Relaxed structures: Mg3Ag4Al

One point defect at a time was put into Mg3Ag4Al: Ag vacancy (14-fold site); Mg-on-Ag antisite (8-fold site). The perfect cell has 32 atoms. Its lattice was held, and the atoms relaxed.

Mg3Ag4Al (R-3m), relaxed in r2SCAN+D3(BJ)-ATM:
{"group": "R-3m", "cell": {"a": 4.589, "c": 22.556}, "sites": [["Ag", "6c", 0, 0, 0.1272], ["Ag", "6c", 0, 0, 0.3777], ["Al", "3b", 0, 0, 0.5], ["Mg", "3a", 0, 0, 0], ["Mg", "6c", 0, 0, 0.2504]]}

A neutral Ag vacancy (14-fold site) in Mg3Ag4Al (R-3m), 32-atom cell, relaxed in r2SCAN:
{"group": "R3m", "cell": {"a": 9.225, "c": 22.663}, "sites": [["Ag", "3a", 0, 0, 0.3784], ["Ag", "3a", 0, 0, 0.623], ["Ag", "3a", 0, 0, 0.8726], ["Ag", "9b", 0.0027, 0.5013, 0.127], ["Ag", "9b", 0.0032, 0.5016, 0.3774], ["Ag", "9b", 0.1679, 0.3359, 0.2065], ["Ag", "9b", 0.168, 0.336, 0.9558], ["Al", "3a", 0, 0, 0.5002], ["Al", "9b", 0.0002, 0.5001, 0.4998], ["Mg", "3a", 0, 0, 0.0005], ["Mg", "3a", 0, 0, 0.2409], ["Mg", "3a", 0, 0, 0.7507], ["Mg", "9b", 0.0029, 0.5014, 0.0001], ["Mg", "9b", 0.0135, 0.5068, 0.7518], ["Mg", "9b", 0.1672, 0.3345, 0.5837]]}

A neutral Ag vacancy (14-fold site) in Mg3Ag4Al (R-3m), 32-atom cell, relaxed in PBEsol:
{"group": "R3m", "cell": {"a": 9.173, "c": 22.533}, "sites": [["Ag", "3a", 0, 0, 0.3784], ["Ag", "3a", 0, 0, 0.6228], ["Ag", "3a", 0, 0, 0.8726], ["Ag", "9b", 0.0026, 0.5013, 0.1272], ["Ag", "9b", 0.0039, 0.502, 0.3773], ["Ag", "9b", 0.1681, 0.3363, 0.9557], ["Ag", "9b", 0.1684, 0.3369, 0.2066], ["Al", "3a", 0, 0, 0.4999], ["Al", "9b", 0.0002, 0.5001, 0.4997], ["Mg", "3a", 0, 0, 0.0008], ["Mg", "3a", 0, 0, 0.2409], ["Mg", "3a", 0, 0, 0.7504], ["Mg", "9b", 0.0032, 0.5016, 0.0002], ["Mg", "9b", 0.0139, 0.5069, 0.7514], ["Mg", "9b", 0.1674, 0.3347, 0.5841]]}

A neutral Ag vacancy (14-fold site) in Mg3Ag4Al (R-3m), 32-atom cell, relaxed in r2SCAN+D3(BJ)-ATM:
{"group": "R3m", "cell": {"a": 9.179, "c": 22.556}, "sites": [["Ag", "3a", 0, 0, 0.3782], ["Ag", "3a", 0, 0, 0.6231], ["Ag", "3a", 0, 0, 0.8727], ["Ag", "9b", 0.0026, 0.5013, 0.1269], ["Ag", "9b", 0.0032, 0.5016, 0.3772], ["Ag", "9b", 0.1679, 0.3358, 0.2066], ["Ag", "9b", 0.168, 0.3359, 0.956], ["Al", "3a", 0, 0, 0.5001], ["Al", "9b", 0.1669, 0.3337, 0.8331], ["Mg", "3a", 0, 0, 0.0006], ["Mg", "3a", 0, 0, 0.241], ["Mg", "3a", 0, 0, 0.7507], ["Mg", "9b", 0.0029, 0.5014, 0.0001], ["Mg", "9b", 0.0139, 0.507, 0.7518], ["Mg", "9b", 0.1673, 0.3345, 0.5836]]}

A neutral Mg-on-Ag antisite (8-fold site) in Mg3Ag4Al (R-3m), 32-atom cell, relaxed in r2SCAN:
{"group": "R3m", "cell": {"a": 9.225, "c": 22.663}, "sites": [["Ag", "3a", 0, 0, 0.1216], ["Ag", "3a", 0, 0, 0.3724], ["Ag", "3a", 0, 0, 0.6265], ["Ag", "9b", 0.0003, 0.5001, 0.8778], ["Ag", "9b", 0.0065, 0.5032, 0.6257], ["Ag", "9b", 0.1669, 0.3338, 0.7064], ["Ag", "9b", 0.1702, 0.3403, 0.4576], ["Al", "3a", 0, 0, 0.0032], ["Al", "9b", 0.0022, 0.5011, 0.0006], ["Mg", "3a", 0, 0, 0.2506], ["Mg", "3a", 0, 0, 0.4988], ["Mg", "3a", 0, 0, 0.7465], ["Mg", "3a", 0, 0, 0.8765], ["Mg", "9b", 0.0096, 0.5048, 0.2508], ["Mg", "9b", 0.1685, 0.337, 0.0833], ["Mg", "9b", 0.1717, 0.3435, 0.8323]]}

A neutral Mg-on-Ag antisite (8-fold site) in Mg3Ag4Al (R-3m), 32-atom cell, relaxed in PBEsol:
{"group": "R3m", "cell": {"a": 9.173, "c": 22.533}, "sites": [["Ag", "3a", 0, 0, 0.1265], ["Ag", "3a", 0, 0, 0.6216], ["Ag", "3a", 0, 0, 0.8723], ["Ag", "9b", 0.0003, 0.5001, 0.378], ["Ag", "9b", 0.0061, 0.5031, 0.1259], ["Ag", "9b", 0.167, 0.3339, 0.2063], ["Ag", "9b", 0.1701, 0.3401, 0.9574], ["Al", "3a", 0, 0, 0.5033], ["Al", "9b", 0.0021, 0.5011, 0.5006], ["Mg", "3a", 0, 0, 0.2466], ["Mg", "3a", 0, 0, 0.3763], ["Mg", "3a", 0, 0, 0.7502], ["Mg", "3a", 0, 0, 0.9988], ["Mg", "9b", 0.0095, 0.5048, 0.7505], ["Mg", "9b", 0.1685, 0.3369, 0.5838], ["Mg", "9b", 0.1718, 0.3436, 0.3323]]}

A neutral Mg-on-Ag antisite (8-fold site) in Mg3Ag4Al (R-3m), 32-atom cell, relaxed in r2SCAN+D3(BJ)-ATM:
{"group": "R3m", "cell": {"a": 9.179, "c": 22.556}, "sites": [["Ag", "3a", 0, 0, 0.1265], ["Ag", "3a", 0, 0, 0.6218], ["Ag", "3a", 0, 0, 0.8726], ["Ag", "9b", 0.0002, 0.5001, 0.3777], ["Ag", "9b", 0.0063, 0.5031, 0.1256], ["Ag", "9b", 0.1669, 0.3337, 0.2065], ["Ag", "9b", 0.1701, 0.3401, 0.9577], ["Al", "3a", 0, 0, 0.5031], ["Al", "9b", 0.0021, 0.5011, 0.5006], ["Mg", "3a", 0, 0, 0.2466], ["Mg", "3a", 0, 0, 0.3764], ["Mg", "3a", 0, 0, 0.7506], ["Mg", "3a", 0, 0, 0.9989], ["Mg", "9b", 0.0093, 0.5047, 0.7508], ["Mg", "9b", 0.1684, 0.3369, 0.5833], ["Mg", "9b", 0.1716, 0.3432, 0.3323]]}
